Relaxed structures from a DFT study of the reaction SiH2Cl2(g) → SiH2Cl* + Cl* (dissociative adsorption) at two bonded surface atoms (bare Ge and bare Ge) on otherwise H-covered Si(110)

They can include metastable forms and reference structures, such as a clean host or a free molecule. Learned potentials proposed many of the starting structures, and made any amorphous part.

A slab (Cl2Ge2H24Si59), relaxed in r2SCAN+rVV10 with the first 24 atoms held:
87
Lattice="11.5311 0 0 0 10.8716 0 0 0 27.5" pbc="T T F"
H 0 0.499 6
H 3.844 0.499 6
H 7.687 0.499 6
H 1.922 3.578 6
H 5.766 3.578 6
H 9.609 3.578 6
H 0 5.934 6
H 3.844 5.934 6
H 7.687 5.934 6
H 1.922 9.014 6
H 5.766 9.014 6
H 9.609 9.014 6
Si 0 1.359 7.217
Si 3.844 1.359 7.217
Si 7.687 1.359 7.217
Si 1.922 2.718 7.217
Si 5.766 2.718 7.217
Si 9.609 2.718 7.217
Si 0 6.795 7.217
Si 3.844 6.795 7.217
Si 7.687 6.795 7.217
Si 1.922 8.154 7.217
Si 5.766 8.154 7.217
Si 9.609 8.154 7.217
Si 3.841 0.003 9.141
Si 11.529 -0.001 9.13
Si 1.924 4.072 9.131
Si 5.765 4.086 9.119
Si 9.613 4.079 9.131
Si 0.008 5.436 9.133
Si 3.839 5.437 9.128
Si 7.69 5.436 9.129
Si 1.921 9.516 9.131
Si 5.76 9.513 9.132
Si 9.609 9.511 9.129
Si 7.685 10.867 9.124
Si 0.003 1.355 11.05
Si 7.687 1.356 11.039
Si 5.758 2.709 11.023
Si 9.611 2.712 11.045
Si 3.832 6.804 11.041
Si 7.679 6.795 11.048
Si 9.613 8.14 11.039
Si 3.843 1.347 11.081
Si 1.925 2.714 11.051
Si 0.009 6.794 11.056
Si 1.924 8.178 11.064
Si 5.756 8.155 11.053
Si 5.738 4.112 12.928
Si 7.701 10.827 12.928
Si 0.005 0.008 12.978
Si 1.909 4.051 12.981
Si 9.601 4.07 12.963
Si 3.806 5.443 12.955
Si 7.689 5.431 12.967
Si 11.53 5.426 12.971
Si 1.951 9.549 12.993
Si 5.757 9.505 12.981
Si 9.636 9.495 12.953
Si 3.885 0.062 13.063
Ge 5.571 2.374 14.551
Si 7.685 1.317 14.84
Si 11.506 1.387 14.882
Si 1.932 2.678 14.882
Si 9.57 2.706 14.873
Si 0.004 6.799 14.876
Si 3.836 6.802 14.87
Si 7.695 6.797 14.876
Si 5.77 8.132 14.895
Si 9.615 8.141 14.87
Si 1.92 8.154 14.887
Ge 3.703 1.066 15.354
H 7.627 0.435 16.042
H 11.496 0.502 16.087
H 1.832 3.6 16.061
H 9.527 3.568 16.094
H 0.007 5.935 16.096
H 3.813 5.902 16.068
H 7.726 5.914 16.082
H 1.913 8.998 16.12
H 5.772 8.995 16.114
H 9.605 9.021 16.079
H 5.888 3.973 16.184
Si 5.428 3.855 17.604
H 3.993 3.543 17.676
Cl 6.515 2.365 18.462
Cl 5.807 5.626 18.535

A slab (Cl2Ge2H24Si59), relaxed in r2SCAN+rVV10 with the first 24 atoms held:
87
Lattice="11.5311 0 0 0 10.8716 0 0 0 27.5" pbc="T T F"
H 0 0.499 6
H 3.844 0.499 6
H 7.687 0.499 6
H 1.922 3.578 6
H 5.766 3.578 6
H 9.609 3.578 6
H 0 5.934 6
H 3.844 5.934 6
H 7.687 5.934 6
H 1.922 9.014 6
H 5.766 9.014 6
H 9.609 9.014 6
Si 0 1.359 7.217
Si 3.844 1.359 7.217
Si 7.687 1.359 7.217
Si 1.922 2.718 7.217
Si 5.766 2.718 7.217
Si 9.609 2.718 7.217
Si 0 6.795 7.217
Si 3.844 6.795 7.217
Si 7.687 6.795 7.217
Si 1.922 8.154 7.217
Si 5.766 8.154 7.217
Si 9.609 8.154 7.217
Si 3.842 0.004 9.14
Si 11.53 -0.001 9.13
Si 1.924 4.072 9.131
Si 5.765 4.085 9.123
Si 9.614 4.08 9.13
Si 0.009 5.436 9.132
Si 3.839 5.436 9.128
Si 7.689 5.435 9.129
Si 1.921 9.515 9.131
Si 5.76 9.513 9.13
Si 9.609 9.511 9.129
Si 7.685 10.867 9.122
Si 0.004 1.357 11.05
Si 7.688 1.36 11.033
Si 5.758 2.71 11.032
Si 9.612 2.715 11.044
Si 3.832 6.801 11.042
Si 7.679 6.793 11.049
Si 9.614 8.137 11.038
Si 5.756 8.153 11.048
Si 3.841 1.35 11.078
Si 1.925 2.717 11.053
Si 0.01 6.792 11.055
Si 1.924 8.177 11.064
Si 5.738 4.107 12.949
Si 9.638 9.494 12.95
Si 7.704 10.825 12.912
Si 0.006 0.01 12.978
Si 1.913 4.05 12.988
Si 9.602 4.072 12.964
Si 0.002 5.425 12.972
Si 3.809 5.444 12.959
Si 7.687 5.429 12.971
Si 1.951 9.549 12.991
Si 5.755 9.514 12.965
Si 3.882 0.066 13.057
Ge 5.566 2.359 14.568
Si 7.687 1.305 14.826
Si 11.51 1.388 14.883
Si 1.939 2.674 14.889
Si 9.568 2.7 14.867
Si 0.006 6.801 14.875
Si 3.841 6.81 14.869
Si 7.688 6.812 14.868
Si 5.765 8.15 14.878
Si 9.617 8.144 14.87
Si 1.921 8.156 14.885
Ge 3.698 1.048 15.353
H 7.649 0.411 16.02
H 11.494 0.5 16.087
H 1.852 3.59 16.073
H 9.512 3.561 16.091
H 0.008 5.937 16.096
H 3.845 5.916 16.067
H 7.697 5.94 16.085
H 1.909 9.002 16.117
H 5.773 9.011 16.099
H 9.609 9.024 16.078
H 6.003 3.79 16.377
Si 6.191 3.808 17.86
H 7.385 4.576 18.245
Cl 6.392 1.887 18.489
Cl 4.534 4.65 18.684

A slab (Cl2Ge2H24Si59), relaxed in r2SCAN+rVV10 with the first 24 atoms held:
87
Lattice="11.5311 0 0 0 10.8716 0 0 0 27.5" pbc="T T F"
H 0 0.499 6
H 3.844 0.499 6
H 7.687 0.499 6
H 1.922 3.578 6
H 5.766 3.578 6
H 9.609 3.578 6
H 0 5.934 6
H 3.844 5.934 6
H 7.687 5.934 6
H 1.922 9.014 6
H 5.766 9.014 6
H 9.609 9.014 6
Si 0 1.359 7.217
Si 3.844 1.359 7.217
Si 7.687 1.359 7.217
Si 1.922 2.718 7.217
Si 5.766 2.718 7.217
Si 9.609 2.718 7.217
Si 0 6.795 7.217
Si 3.844 6.795 7.217
Si 7.687 6.795 7.217
Si 1.922 8.154 7.217
Si 5.766 8.154 7.217
Si 9.609 8.154 7.217
Si 3.842 0.004 9.139
Si 11.53 -0.001 9.13
Si 1.925 4.073 9.13
Si 5.766 4.085 9.125
Si 9.613 4.079 9.13
Si 0.008 5.434 9.131
Si 3.84 5.437 9.13
Si 7.69 5.435 9.13
Si 1.921 9.516 9.13
Si 5.761 9.513 9.131
Si 9.608 9.512 9.129
Si 7.684 10.869 9.125
Si 0.004 1.36 11.047
Si 7.687 1.358 11.04
Si 5.759 2.713 11.039
Si 9.611 2.715 11.044
Si 3.833 6.8 11.045
Si 9.614 8.136 11.036
Si 5.757 8.151 11.049
Si 3.843 1.352 11.073
Si 1.926 2.719 11.051
Si 0.009 6.791 11.052
Si 7.678 6.791 11.05
Si 1.923 8.173 11.06
Si 9.642 9.495 12.945
Si 7.707 10.823 12.922
Si 0.008 0.011 12.973
Si 3.885 0.055 13.04
Si 1.911 4.053 12.985
Si 5.736 4.111 12.959
Si 9.601 4.073 12.963
Si 0 5.426 12.971
Si 3.808 5.448 12.968
Si 7.687 5.432 12.976
Si 1.95 9.547 12.984
Si 5.76 9.508 12.968
Ge 5.562 2.35 14.568
Si 7.686 1.309 14.833
Si 11.503 1.387 14.878
Si 1.935 2.669 14.879
Si 9.567 2.705 14.868
Si 0.007 6.804 14.873
Si 3.838 6.815 14.88
Si 7.697 6.816 14.873
Si 5.769 8.148 14.886
Si 1.921 8.162 14.883
Si 9.621 8.151 14.866
Ge 3.688 1.033 15.322
H 7.642 0.436 16.043
H 11.492 0.501 16.084
H 1.858 3.58 16.069
H 9.526 3.566 16.09
H 0.01 5.941 16.094
H 3.827 5.929 16.085
H 7.729 5.949 16.09
H 1.901 9.01 16.113
H 5.777 9.019 16.101
H 9.616 9.033 16.073
Cl 6.053 3.907 17.216
H 3.622 2.554 17.979
Si 4.973 2.74 18.531
Cl 5.889 0.939 18.754
H 4.987 3.451 19.82
